Relaxed point defects in MoCaBa2O6 (Fm-3m)

Each is one defect in a periodic cell, named by the atoms that it adds and removes. Nearby atoms may have rearranged, and its site needn't be the most stable one. Unless it was free, the lattice is the bulk crystal's, which may come from another functional.

Mo in place of one O atom (Ba12Ca6Mo7O35, charge +8), loosely relaxed in r2SCAN:
60
Lattice="8.3909 4.1954 -4.1954 4.1954 -8.3909 -4.1954 -4.1954 -4.1954 -8.3909" pbc="T T T"
Ba 6.033 -6.307 -14.631
O 6.233 -4.1 -12.883
O 8.357 -6.087 -12.773
Ca 3.89 -4.577 -12.765
O 6.132 -8.501 -12.663
Mo 4.22 -8.499 -12.557
O 2.292 -8.427 -12.566
O 4.239 -6.597 -12.442
Mo 5.546 -2.604 -12.154
O -0.02 -10.693 -12.106
O 4.78 -0.622 -11.185
O 8.075 -3.905 -10.907
O 4.633 -3.436 -10.838
O -0.058 -4.189 -10.703
O 4.231 -8.544 -10.645
Ba 2.159 -6.281 -10.575
Ba 6.283 -6.366 -10.49
Ba 2.38 -10.522 -10.44
Ba 2.015 -2.193 -10.449
O 0 -7.82 -10.059
Ba 6.562 -1.966 -9.574
O 4.214 -5.987 -8.823
O 8.44 -6.43 -8.473
O 2.354 -4.257 -8.537
O 10.704 -4.277 -8.47
Mo 0.136 -8.532 -8.41
Ca 4.235 -8.242 -8.368
Ca 0.123 -4.185 -8.403
Ca 8.394 -4.213 -8.383
O -0.085 -2.014 -8.419
Ca 4.195 -0.066 -8.422
O 6.514 0.195 -8.384
O 6.078 -4.252 -8.317
O 4.198 -2.387 -8.262
O 8.65 -1.906 -8.334
O 1.894 -8.28 -8.224
O -1.373 -5.817 -8.085
Mo 4.205 -4.256 -8.134
O 8.287 -0.12 -6.506
Ba 6.545 -6.199 -6.368
O 4.141 -4.501 -6.366
Ba 2.126 -1.992 -6.294
Ba 6.239 1.892 -6.328
Ba 1.949 -6.116 -6.182
O 4.22 0.061 -6.181
O 8.401 -4.196 -6.104
Ba 6.221 -2.211 -6.137
O 0.076 -4.169 -6.045
O 4.639 -8.101 -5.913
O 8.477 2.114 -4.87
O 4.215 -1.882 -4.329
O 2.28 0.105 -4.27
Mo 4.181 0.06 -4.264
Mo 4.047 -8.179 -4.239
O 1.993 -4.09 -4.11
Mo 0.132 -4.025 -4.116
O 0.063 -2.169 -4.086
O 6.067 0.059 -4.132
Ca 4.257 -4.163 -4.037
Ba 2.246 -1.9 -2.518

Mo in place of one O atom (Ba12Ca6Mo7O35, charge -2), loosely relaxed in r2SCAN:
60
Lattice="8.3909 4.1954 -4.1954 4.1954 -8.3909 -4.1954 -4.1954 -4.1954 -8.3909" pbc="T T T"
Ba 6.377 -6.351 -14.784
O 4.448 -6.468 -12.72
O 6.102 -8.582 -12.559
Mo 4.184 -8.367 -12.58
O 2.291 -8.094 -12.587
O 8.271 -6.082 -12.558
Ca 4.187 -4.245 -12.597
Mo 8.332 -4.158 -12.582
O 6.42 -4.058 -12.597
O 4.038 -2.033 -12.495
O 4.172 -8.247 -10.679
O 0.028 -4.18 -10.715
O 8.322 -4.108 -10.636
Ba 2.16 -1.99 -10.568
O 4.221 0.043 -10.619
Ba 6.3 -6.252 -10.477
Ba 2.056 -10.473 -10.395
Ba 2.014 -6.278 -10.436
O 0 -8.391 -10.348
O 4.166 -4.202 -10.277
Ba 6.276 -2.063 -9.883
O -0.158 -6.377 -8.452
Ca 4.161 -8.359 -8.417
O 1.872 -8.346 -8.37
O 8.533 -6.444 -8.408
O 4.036 -6.136 -8.398
Mo -2.274 -6.035 -8.4
Mo -3.938 -4.267 -8.402
Mo 4.132 -4.226 -8.365
Ca 8.421 -4.192 -8.366
Ca -0.032 -4.122 -8.384
O 2.204 -4.131 -8.371
O 10.619 -4.1 -8.38
Ca 4.166 0.048 -8.375
O 6.08 -4.308 -8.349
O 4.205 -2.288 -8.257
O -0.228 -1.891 -8.274
O 6.444 0.113 -8.332
O 8.299 -1.921 -8.197
O 4.164 -4.289 -6.454
O 8.414 0.185 -6.489
Ba 6.303 -6.288 -6.354
Ba 2.091 -2.124 -6.371
O 4.196 -8.419 -6.162
Ba 2.123 -6.382 -6.213
Ba 6.281 -2.068 -6.232
Ba 6.344 2.19 -6.227
O 0.01 -4.313 -6.09
O 8.363 -4.306 -6.093
O 4.229 0.099 -6.141
O 0.074 -2.236 -4.395
O 4.131 -1.905 -4.349
O 2.274 0.147 -4.277
O 4.666 -6.497 -4.218
O 1.967 -4.308 -4.215
Ca 4.248 -4.256 -4.207
Mo 0.004 -4.19 -4.188
O 6.15 -0.132 -4.229
Mo 4.236 0.036 -4.239
Ba 2.091 -2.051 -2.711

Mo in place of one O atom (Ba12Ca6Mo7O35, charge +3, atomic moments summing to 0.9 μB), loosely relaxed in r2SCAN:
60
Lattice="8.3909 4.1954 -4.1954 4.1954 -8.3909 -4.1954 -4.1954 -4.1954 -8.3909" pbc="T T T"
Ba 6.171 -6.211 -14.7
O 6.131 -8.515 -12.749
O 8.233 -6.023 -12.744
O 6.355 -3.864 -12.651
Mo 4.216 -8.378 -12.606
Ca 4.146 -4.235 -12.563
Mo 8.3 -4.184 -12.593
O 2.292 -8.274 -12.519
O 4.325 -6.477 -12.49
Mo 5.935 -1.724 -12.29
O 5.165 -0.366 -11.034
O 4.28 -8.493 -10.691
O 0.026 -4.275 -10.735
O 8.336 -4.244 -10.688
Ba 2.207 -10.418 -10.473
Ba 2.084 -6.273 -10.548
Ba 2.077 -2.223 -10.465
Ba 6.253 -6.317 -10.443
O -0.057 -8.107 -10.265
O 4.162 -4.072 -10.249
Ba 6.459 -2.345 -9.68
O 4.074 -6.132 -8.56
O -0.153 -1.912 -8.487
Ca 4.205 -0.024 -8.452
Ca 4.138 -8.349 -8.425
O 1.767 -8.121 -8.383
Ca 0.012 -4.114 -8.434
O 8.59 -1.917 -8.398
O 8.49 -6.469 -8.346
O 6.104 -4.402 -8.293
Mo 4.146 -4.278 -8.344
Ca 8.526 -4.253 -8.343
O 2.226 -4.198 -8.324
O 6.478 -0.043 -8.283
O 4.23 -2.322 -8.215
O -0.475 -6.251 -8.141
O 10.797 -4.315 -8.016
O 8.44 -0.071 -6.488
Ba 6.374 -6.204 -6.375
O 4.163 -4.404 -6.45
Ba 2.123 -2.073 -6.37
Ba 1.985 -6.155 -6.345
Ba 6.258 1.974 -6.322
Ba 6.274 -2.11 -6.17
O 4.139 0.158 -6.192
O 4.268 -8.067 -6.137
O -0.079 -4.099 -6.086
O 8.307 -4.084 -6.113
O 8.304 2.194 -4.594
O 4.153 -1.894 -4.391
Mo 4.182 -8.309 -4.347
O 1.929 -4.107 -4.271
O 6.101 -0.057 -4.302
Mo 4.19 0.029 -4.268
Mo 0.019 -4.152 -4.18
Ca 4.224 -4.218 -4.19
O 2.265 0.089 -4.233
O -0.086 -2.234 -4.106
O 4.313 -6.487 -3.903
Ba 2.151 -2.078 -2.597

Mo in place of one O atom (Ba12Ca6Mo7O35, charge +5, atomic moments summing to 0.9 μB), loosely relaxed in r2SCAN:
60
Lattice="8.3909 4.1954 -4.1954 4.1954 -8.3909 -4.1954 -4.1954 -4.1954 -8.3909" pbc="T T T"
Ba 6.088 -6.197 -14.656
O 4.303 -2.01 -12.966
O 8.306 -6.094 -12.78
O 6.114 -8.488 -12.73
O 6.338 -3.973 -12.686
Mo 4.198 -8.373 -12.598
Mo 8.376 -4.311 -12.615
O 2.276 -8.288 -12.534
O 4.28 -6.476 -12.489
Ca 4.089 -4.287 -12.539
Mo 6.101 -1.998 -12.37
O 0.132 -10.723 -12.286
O 5.459 -0.367 -11.375
O 4.262 -8.484 -10.688
O -0.04 -4.241 -10.703
O 8.257 -4.191 -10.749
Ba 2.058 -6.26 -10.544
Ba 2.28 -10.429 -10.444
Ba 6.213 -6.299 -10.429
Ba 2.006 -2.228 -10.409
O -0.077 -8.099 -10.237
O 4.186 -4.023 -10.239
Ba 6.389 -2.265 -9.588
O 4.043 -6.12 -8.557
O -0.167 -1.903 -8.478
Ca 4.153 -8.335 -8.433
O 1.79 -8.21 -8.371
Ca 8.482 -4.232 -8.363
Ca 0.013 -4.059 -8.409
O 8.563 -1.917 -8.383
O 8.487 -6.436 -8.331
O 6.086 -4.376 -8.277
Mo 4.127 -4.269 -8.335
O 2.205 -4.186 -8.344
Ca 4.164 -0.032 -8.349
O 6.455 0.018 -8.339
O -0.457 -6.228 -8.218
O 4.195 -2.311 -8.18
O 10.846 -4.34 -8.091
O 8.363 -0.059 -6.48
Ba 6.385 -6.16 -6.389
Ba 1.949 -6.11 -6.36
O 4.13 -4.414 -6.44
Ba 2.12 -2.059 -6.356
Ba 6.295 1.932 -6.302
O 4.153 0.189 -6.153
O 4.248 -8.101 -6.106
O -0.052 -4.128 -6.084
O 8.334 -4.09 -6.118
Ba 6.251 -2.115 -6.137
O 4.166 -1.868 -4.368
Mo 4.176 -8.266 -4.333
Mo 0.014 -4.15 -4.174
Ca 4.219 -4.193 -4.181
O 1.921 -4.141 -4.231
O 6.088 0.001 -4.234
O 2.256 0.121 -4.234
Mo 4.177 0.067 -4.241
O -0.063 -2.232 -4.126
Ba 2.148 -2.045 -2.676

Mo in place of one O atom (Ba12Ca6Mo7O35, charge +7, atomic moments summing to 0.9 μB), loosely relaxed in r2SCAN:
60
Lattice="8.3909 4.1954 -4.1954 4.1954 -8.3909 -4.1954 -4.1954 -4.1954 -8.3909" pbc="T T T"
Ba 6.069 -6.282 -14.641
O 8.384 -6.096 -12.758
Ca 3.948 -4.512 -12.791
O 6.322 -4.142 -12.818
O 6.135 -8.484 -12.665
Mo 4.225 -8.483 -12.573
O 2.29 -8.424 -12.597
Mo 8.433 -4.333 -12.611
O 4.218 -6.576 -12.481
O 0.053 -10.754 -12.124
Mo 5.551 -2.561 -12.03
O 4.761 -0.634 -11.13
O 8.126 -3.948 -10.842
O 4.625 -3.517 -10.772
O 4.223 -8.518 -10.661
O -0.059 -4.2 -10.703
Ba 2.147 -6.291 -10.584
Ba 6.275 -6.337 -10.5
Ba 2.034 -2.202 -10.476
Ba 2.351 -10.498 -10.437
O 0.006 -7.896 -10.124
Ba 6.567 -1.982 -9.544
O 4.216 -5.989 -8.818
O 2.357 -4.241 -8.574
O 10.685 -4.228 -8.468
Ca 4.202 -8.241 -8.376
O 8.454 -6.443 -8.449
Ca 0.125 -4.18 -8.402
Ca 8.391 -4.221 -8.385
O -0.083 -2 -8.424
Ca 4.202 -0.062 -8.428
O 6.52 0.199 -8.387
O 1.828 -8.184 -8.251
O 6.082 -4.256 -8.281
O 8.677 -1.893 -8.336
O 4.203 -2.375 -8.231
O -1.319 -5.836 -8.126
Mo 4.202 -4.25 -8.148
O 8.311 -0.093 -6.529
Ba 6.526 -6.209 -6.361
O 4.109 -4.505 -6.383
Ba 2.124 -1.982 -6.284
Ba 6.244 1.913 -6.329
Ba 1.936 -6.16 -6.215
O 4.213 0.064 -6.18
O 0.08 -4.158 -6.062
O 8.412 -4.196 -6.114
Ba 6.229 -2.191 -6.112
O 4.592 -8.098 -5.957
O 8.421 2.205 -4.799
Mo 4.043 -8.253 -4.262
O 4.197 -1.896 -4.329
Mo 4.171 0.041 -4.257
O 2.272 0.097 -4.267
O 6.072 0.012 -4.155
Ca 4.253 -4.198 -4.053
O 2.001 -4.07 -4.137
Mo 0.143 -4.019 -4.139
O 0.062 -2.158 -4.114
Ba 2.213 -1.947 -2.462

Mo in place of one Ba atom (Ba11Ca6Mo7O36, charge +4), loosely relaxed in r2SCAN:
60
Lattice="8.3909 4.1954 -4.1954 4.1954 -8.3909 -4.1954 -4.1954 -4.1954 -8.3909" pbc="T T T"
Ba 6.256 -6.342 -14.471
O 9.118 -6.362 -13.366
O 6.192 -8.332 -12.732
Mo 4.18 -8.385 -12.604
O 2.32 -8.282 -12.608
O 4.265 -6.445 -12.479
O 6.558 -4.369 -12.511
Ca 4.219 -4.253 -12.51
O 0.549 -10.581 -12.011
O 4.367 -8.47 -10.751
O 8.431 -4.54 -10.756
Mo 1.403 -11.329 -10.607
Ba 2.169 -6.263 -10.57
O 0.063 -4.31 -10.635
O 4.561 -0.261 -10.588
Ba 6.219 -6.335 -10.418
Ba 2.07 -2.12 -10.416
Ba 6.245 -2.345 -10.297
O -0.098 -8.083 -10.217
O 4.09 -4.071 -10.248
O 8.423 -1.81 -8.854
O 0.081 -1.838 -8.705
Ca 4.119 -8.477 -8.533
O 4.129 -6.147 -8.52
O -2.365 -4.3 -8.503
Mo 0.013 -8.075 -8.363
O 6.113 -4.255 -8.408
Ca 8.455 -4.155 -8.413
Ca -0.058 -4.041 -8.374
O 6.51 -0.115 -8.355
O 1.849 -8.192 -8.346
Mo 4.158 -4.266 -8.319
Ca 4.164 -0.152 -8.261
O 8.514 -6.45 -8.242
O 2.228 -4.198 -8.196
O 10.91 -3.872 -8.175
O 4.202 -2.35 -8.181
Mo 8.371 -0.034 -8.161
O -0.157 -6.327 -8.019
Ba 6.406 -6.202 -6.383
O 4.273 -4.443 -6.415
O -1.048 -3.114 -6.415
O 8.496 -0.325 -6.419
Ba 6.123 1.993 -6.427
Ba 2.152 -6.207 -6.331
Ba 2.109 -2.02 -6.29
O 4.105 -8.163 -6.175
O 8.391 -3.943 -6.184
Ba 6.246 -2.205 -6.202
O 4.114 0.177 -6.087
O 1.812 -4.142 -4.478
O 8.193 2.232 -4.502
O 4.146 -1.906 -4.294
O 6.117 -0.059 -4.273
Mo 4.221 0.034 -4.164
Ca 4.219 -4.172 -4.139
O 2.277 0.043 -4.101
O -0.012 -2.367 -3.901
Ba 2.222 -2.018 -2.268
Mo -0.002 -0.207 -0.269

Mo in place of one Ba atom (Ba11Ca6Mo7O36, charge +3, atomic moments summing to 0.9 μB), loosely relaxed in r2SCAN:
60
Lattice="8.3909 4.1954 -4.1954 4.1954 -8.3909 -4.1954 -4.1954 -4.1954 -8.3909" pbc="T T T"
Ba 6.29 -6.335 -14.486
O 9.045 -6.428 -13.531
O 6.194 -8.33 -12.73
Mo 4.179 -8.381 -12.589
O 2.32 -8.261 -12.566
O 4.273 -6.434 -12.476
O 6.569 -4.383 -12.48
Ca 4.229 -4.217 -12.516
O 0.472 -10.558 -12.203
Mo 1.362 -11.386 -10.788
O 4.39 -8.456 -10.738
O 8.447 -4.544 -10.747
Ba 2.175 -6.249 -10.561
O 0.087 -4.327 -10.635
O 4.542 -0.367 -10.594
Ba 6.22 -6.32 -10.41
Ba 2.092 -2.098 -10.424
Ba 6.272 -2.328 -10.303
O -0.129 -8.028 -10.208
O 4.091 -4.059 -10.243
O 8.427 -1.81 -8.843
O 0.072 -1.838 -8.682
O -2.341 -4.259 -8.551
Ca 4.111 -8.466 -8.514
O 4.124 -6.133 -8.509
O 1.838 -8.237 -8.378
Mo 0.013 -8.07 -8.358
O 6.118 -4.25 -8.408
Ca 8.458 -4.153 -8.405
Ca -0.05 -4.051 -8.364
Mo 4.164 -4.242 -8.313
Ca 4.2 -0.106 -8.28
O 8.512 -6.443 -8.208
O 2.239 -4.186 -8.182
O 4.203 -2.33 -8.172
Mo 8.385 -0.028 -8.159
O 10.849 -3.906 -8.14
O 6.53 -0.165 -8.133
O -0.123 -6.327 -7.986
O 4.296 -4.411 -6.413
O -1.103 -3.344 -6.387
O 8.63 -0.268 -6.417
Ba 6.186 2.033 -6.41
Ba 2.182 -6.228 -6.292
Ba 6.361 -6.229 -6.342
Ba 2.106 -2.014 -6.288
O 4.053 -8.238 -6.2
O 8.375 -3.936 -6.161
Ba 6.25 -2.182 -6.188
O 4.096 0.214 -6.081
O 1.828 -4.141 -4.524
O 8.22 2.211 -4.534
O 4.134 -1.888 -4.314
O 6.121 -0.064 -4.282
Mo 4.222 0.047 -4.165
Ca 4.197 -4.154 -4.122
O 2.277 0.058 -4.088
O -0.005 -2.367 -3.974
Ba 2.151 -1.98 -2.228
Mo -0.029 -0.175 -0.215

Mo in place of one Ca atom (Ba12Ca5Mo7O36, charge +4), relaxed in r2SCAN:
60
Lattice="8.3909 4.1954 -4.1954 4.1954 -8.3909 -4.1954 -4.1954 -4.1954 -8.3909" pbc="T T T"
Ba 6.311 -6.273 -14.692
Mo 4.203 -8.394 -12.722
O 8.508 -6.059 -12.606
Ca 4.192 -4.201 -12.587
O 6.479 -4.183 -12.606
Mo 8.29 -4.185 -12.6
O 4.184 -1.9 -12.635
O 2.331 -8.375 -12.513
O 6.086 -8.358 -12.504
O 4.201 -6.502 -12.529
Mo 4.185 -0.003 -12.468
O -0.114 -4.193 -10.693
O 8.506 -4.182 -10.727
O 4.152 -0.006 -10.646
Ba 2.082 -2.125 -10.497
Ba 6.305 -2.093 -10.517
Ba 2.167 -10.422 -10.436
Ba 2.149 -6.359 -10.424
Ba 6.22 -6.362 -10.422
O 0.121 -8.397 -10.282
O 4.201 -8.395 -10.322
O 4.201 -4.255 -10.284
Ca 8.387 -4.268 -8.467
O -2.329 -4.22 -8.457
O 10.689 -4.234 -8.474
O 2.27 -8.387 -8.392
Mo 4.194 -8.395 -8.389
O 0.116 -6.502 -8.384
O 4.201 -6.457 -8.384
O 8.271 -6.531 -8.374
O 2.331 -4.273 -8.409
O 6.085 -4.284 -8.426
Ca 0.001 -4.196 -8.391
Mo 4.203 -4.066 -8.391
O 4.232 -2.249 -8.401
O 8.349 -1.948 -8.388
Mo 8.381 -0.13 -8.39
O 6.495 0.081 -8.359
O 0.041 -1.872 -8.306
Ca 4.192 0.071 -8.323
O 4.236 -4.276 -6.52
O 8.377 0.048 -6.497
O 4.193 -8.398 -6.435
Ba 2.168 -6.35 -6.364
Ba 6.361 2.16 -6.359
Ba 6.219 -6.368 -6.348
Ba 6.272 -2.096 -6.268
Ba 2.025 -2.047 -6.221
O 8.427 -4.19 -6.146
O -0.04 -4.11 -6.066
O 4.073 -0.02 -6.058
O 4.153 -6.521 -4.281
Ca 4.196 -4.198 -4.196
O 1.864 -4.131 -4.172
O -0.002 -1.946 -4.188
O 4.078 -1.896 -4.202
O 1.934 -0.013 -4.181
Mo 4.284 -0.017 -4.182
O 6.098 -0.018 -4.184
Ba 2.041 -2.035 -2.163

Mo in place of one Ca atom (Ba12Ca5Mo7O36, charge +5, atomic moments summing to 0.8 μB), loosely relaxed in r2SCAN:
60
Lattice="8.3909 4.1954 -4.1954 4.1954 -8.3909 -4.1954 -4.1954 -4.1954 -8.3909" pbc="T T T"
Ba 6.31 -6.271 -14.694
Mo 4.208 -8.389 -12.733
O 8.517 -6.055 -12.603
Ca 4.193 -4.2 -12.586
O 6.475 -4.186 -12.602
Mo 8.282 -4.185 -12.599
O 4.185 -1.895 -12.643
O 2.333 -8.376 -12.505
O 6.084 -8.362 -12.495
O 4.202 -6.504 -12.524
Mo 4.183 -0.007 -12.451
O -0.125 -4.195 -10.697
O 8.514 -4.182 -10.73
O 4.156 -0.006 -10.637
Ba 2.154 -10.449 -10.474
Ba 2.083 -2.125 -10.488
Ba 6.307 -2.091 -10.516
Ba 2.129 -6.343 -10.44
Ba 6.229 -6.347 -10.436
O 0.125 -8.396 -10.278
O 4.202 -8.396 -10.31
O 4.201 -4.261 -10.281
Ca 8.388 -4.275 -8.471
O -2.332 -4.217 -8.469
O 10.694 -4.229 -8.487
O 2.267 -8.39 -8.389
Mo 4.181 -8.393 -8.398
O 0.122 -6.506 -8.387
O 4.202 -6.471 -8.386
O 8.258 -6.537 -8.374
O 2.333 -4.281 -8.408
O 6.085 -4.291 -8.422
Ca 0 -4.199 -8.392
Mo 4.208 -4.055 -8.395
O 4.23 -2.243 -8.399
O 8.352 -1.955 -8.389
Mo 8.378 -0.142 -8.387
O 6.499 0.093 -8.362
O 0.032 -1.87 -8.309
Ca 4.193 0.077 -8.315
O 4.197 -8.396 -6.456
O 4.228 -4.276 -6.522
O 8.379 0.054 -6.5
Ba 2.156 -6.311 -6.338
Ba 6.229 -6.336 -6.307
Ba 2.035 -2.088 -6.253
Ba 6.275 -2.102 -6.269
Ba 6.353 2.146 -6.346
O 8.426 -4.191 -6.153
O -0.034 -4.112 -6.065
O 4.061 -0.02 -6.052
O 4.161 -6.523 -4.28
Ca 4.195 -4.196 -4.194
O 1.862 -4.121 -4.177
O 0 -1.932 -4.191
O 4.067 -1.891 -4.198
O 1.927 -0.015 -4.178
Mo 4.297 -0.016 -4.181
O 6.104 -0.018 -4.184
Ba 2.062 -2.054 -2.145
